Relaxed point defects in Sm2Se2S (Pnma)

Each is one defect in a periodic cell, named by the atoms that it adds and removes. Nearby atoms may have rearranged, and its site needn't be the most stable one. Unless it was free, the lattice is the bulk crystal's, which may come from another functional.

One Sm vacancy (S12Se24Sm23, charge -2, atomic moments summing to 0.7 μB), loosely relaxed in r2SCAN+rVV10:
59
Lattice="0 0 10.8098 11.2045 0 0 0 12.1041 0" pbc="T T T"
Sm 9.037 5.02 0.043
Sm 9.042 9.106 0.045
Sm 9.072 1.012 0.165
S 6.934 3.026 0.618
S 6.939 7.061 0.597
S 6.934 11.101 0.619
Se 10.73 3.037 1.366
Se 10.745 7.063 1.378
Se 10.727 11.09 1.37
Sm 5.457 1.013 1.946
Sm 5.498 5.049 1.94
Sm 5.499 9.08 1.938
Se 2.584 5.049 2.128
Se 2.585 9.054 2.127
Se 2.579 0.997 2.161
Se 8.161 1.012 3.274
Se 8.164 5.045 3.255
Se 8.164 9.086 3.253
Sm 11.112 4.95 3.454
Sm 11.113 9.168 3.455
Se 5.103 3.026 4.025
Se 5.112 7.063 4.037
Se 5.102 11.099 4.026
S 1.37 3.093 4.817
S 1.319 7.06 4.786
S 1.367 11.029 4.819
Sm 3.258 1.013 5.29
Sm 7.843 2.987 5.418
Sm 3.357 5.022 5.393
Sm 7.82 7.061 5.43
Sm 3.358 9.102 5.392
Sm 7.844 11.132 5.418
S 9.847 1.006 5.986
S 9.865 5.037 6.001
S 9.864 9.082 6.001
Se 6.046 1.01 6.745
Se 6.09 5.034 6.773
Se 6.089 9.09 6.773
Sm 0.112 3.015 7.29
Sm 0.105 7.063 7.318
Sm 0.115 11.108 7.293
Se 3.033 3.001 7.59
Se 3.028 7.062 7.574
Se 3.036 11.123 7.585
Se 8.633 7.074 8.641
Se 8.639 3.003 8.67
Se 8.639 11.143 8.671
Sm 5.724 3.009 8.868
Sm 5.722 7.059 8.863
Sm 5.725 11.109 8.869
Se 0.477 1.005 9.419
Se 0.49 5.043 9.398
Se 0.49 9.074 9.4
S 4.293 1.009 10.192
S 4.29 5.041 10.198
S 4.291 9.085 10.196
Sm 2.215 7.059 10.741
Sm 2.19 3.003 10.791
Sm 2.19 11.113 10.79

One interstitial S atom (S13Se24Sm24, charge -1, atomic moments summing to 0.7 μB), relaxed in r2SCAN+rVV10:
61
Lattice="0 0 10.8098 11.2045 0 0 0 12.1041 0" pbc="T T T"
Sm 9.004 0.992 0.002
Sm 1.876 3.023 0.004
Sm 9 5.055 0.004
Sm 2.22 7.091 0.005
Sm 9.007 9.074 0.042
Sm 2.21 11.056 0.017
S 4.351 2.988 0.617
S 7.208 3.019 0.647
S 6.985 7.085 0.611
S 6.983 11.067 0.61
Se 10.71 7.066 1.389
Se 10.707 11.087 1.391
Se 10.627 3.025 1.46
Sm 5.513 9.074 1.945
Sm 5.548 1.007 1.971
Sm 5.533 5.025 1.951
Se 2.515 0.899 2.227
Se 2.524 5.111 2.218
Se 2.585 9.064 2.2
Se 8.176 0.997 3.312
Se 8.171 5.053 3.306
Se 8.172 9.078 3.281
Sm 11.096 0.988 3.49
Sm 11.092 5.052 3.488
Sm 11.08 9.071 3.474
Se 5.127 7.049 4.031
Se 5.129 11.096 4.04
Se 5.138 3.022 4.1
S 1.323 3.024 4.819
S 1.307 7.076 4.812
S 1.306 11.066 4.826
Sm 3.373 9.074 5.343
Sm 3.39 1.002 5.383
Sm 3.388 5.043 5.384
Sm 7.794 3.027 5.509
Sm 7.811 7.048 5.461
Sm 7.812 11.105 5.465
S 9.889 0.993 6.035
S 9.887 5.048 6.032
S 9.868 9.071 6.014
Se 6.07 9.078 6.721
Se 6.066 1.013 6.837
Se 6.061 5.043 6.83
Sm 0.087 3.025 7.339
Sm 0.117 7.08 7.341
Sm 0.114 11.072 7.345
Se 3.029 7.098 7.526
Se 3.033 11.07 7.537
Se 2.996 3.026 7.617
Se 8.596 3.033 8.615
Se 8.647 7.093 8.627
Se 8.646 11.069 8.629
Sm 5.758 7.129 8.853
Sm 5.761 11.024 8.852
Sm 5.627 3.035 9.017
Se 0.442 0.957 9.426
Se 0.441 5.084 9.424
Se 0.483 9.071 9.448
S 4.26 0.692 10.162
S 4.272 5.379 10.167
S 4.273 9.084 10.227

Sm in place of one S atom (S11Se24Sm25, charge +1), loosely relaxed in r2SCAN+rVV10:
60
Lattice="0 0 10.8098 11.2045 0 0 0 12.1041 0" pbc="T T T"
Sm 8.994 5.141 0.17
Sm 8.993 8.996 0.171
Sm 8.962 1.002 0.332
S 6.915 3.027 0.628
S 6.877 7.062 0.58
S 6.91 11.11 0.633
Se 10.74 3.008 1.407
Se 10.799 7.059 1.395
Se 10.739 11.105 1.419
Sm 5.426 1.014 1.917
Sm 5.442 5.058 1.919
Sm 5.447 9.07 1.919
Se 2.526 1.01 2.136
Se 2.568 5.038 2.147
Se 2.569 9.084 2.147
Se 8.181 5.155 3.159
Se 8.187 8.964 3.154
Se 8.213 1.013 3.319
Sm 11.13 5.051 3.473
Sm 11.132 9.055 3.474
Sm 11.099 0.997 3.572
Se 5.075 3.023 3.995
Se 5.144 7.063 4.022
Se 5.078 11.097 3.998
S 1.362 3.01 4.781
S 1.353 7.054 4.813
S 1.372 11.1 4.777
Sm 7.716 3.252 5.162
Sm 7.729 10.879 5.156
Sm 3.361 1.008 5.339
Sm 3.404 5.079 5.349
Sm 3.404 9.038 5.351
Sm 7.844 7.068 5.472
S 9.858 5.042 5.975
S 9.864 9.085 5.979
Se 6.255 1.009 6.76
Se 6.085 5.046 6.769
Se 6.091 9.08 6.77
Sm 0.302 3.208 7.295
Sm 0.307 10.919 7.298
Sm 0.11 7.058 7.354
Se 3.106 3.002 7.539
Se 3.113 11.118 7.542
Sm 8.937 1.01 7.564
Se 3.019 7.061 7.565
Se 8.643 7.052 8.698
Se 8.659 3.312 8.783
Sm 5.71 7.061 8.848
Se 8.671 10.814 8.793
Sm 5.689 3.056 8.905
Sm 5.696 11.056 8.902
Se 0.299 1.007 9.255
Se 0.495 5.058 9.463
Se 0.494 9.065 9.458
S 4.232 1.006 10.179
S 4.25 5.03 10.19
S 4.254 9.089 10.193
Sm 2.187 3.028 10.778
Sm 2.241 7.057 10.757
Sm 2.195 11.08 10.784
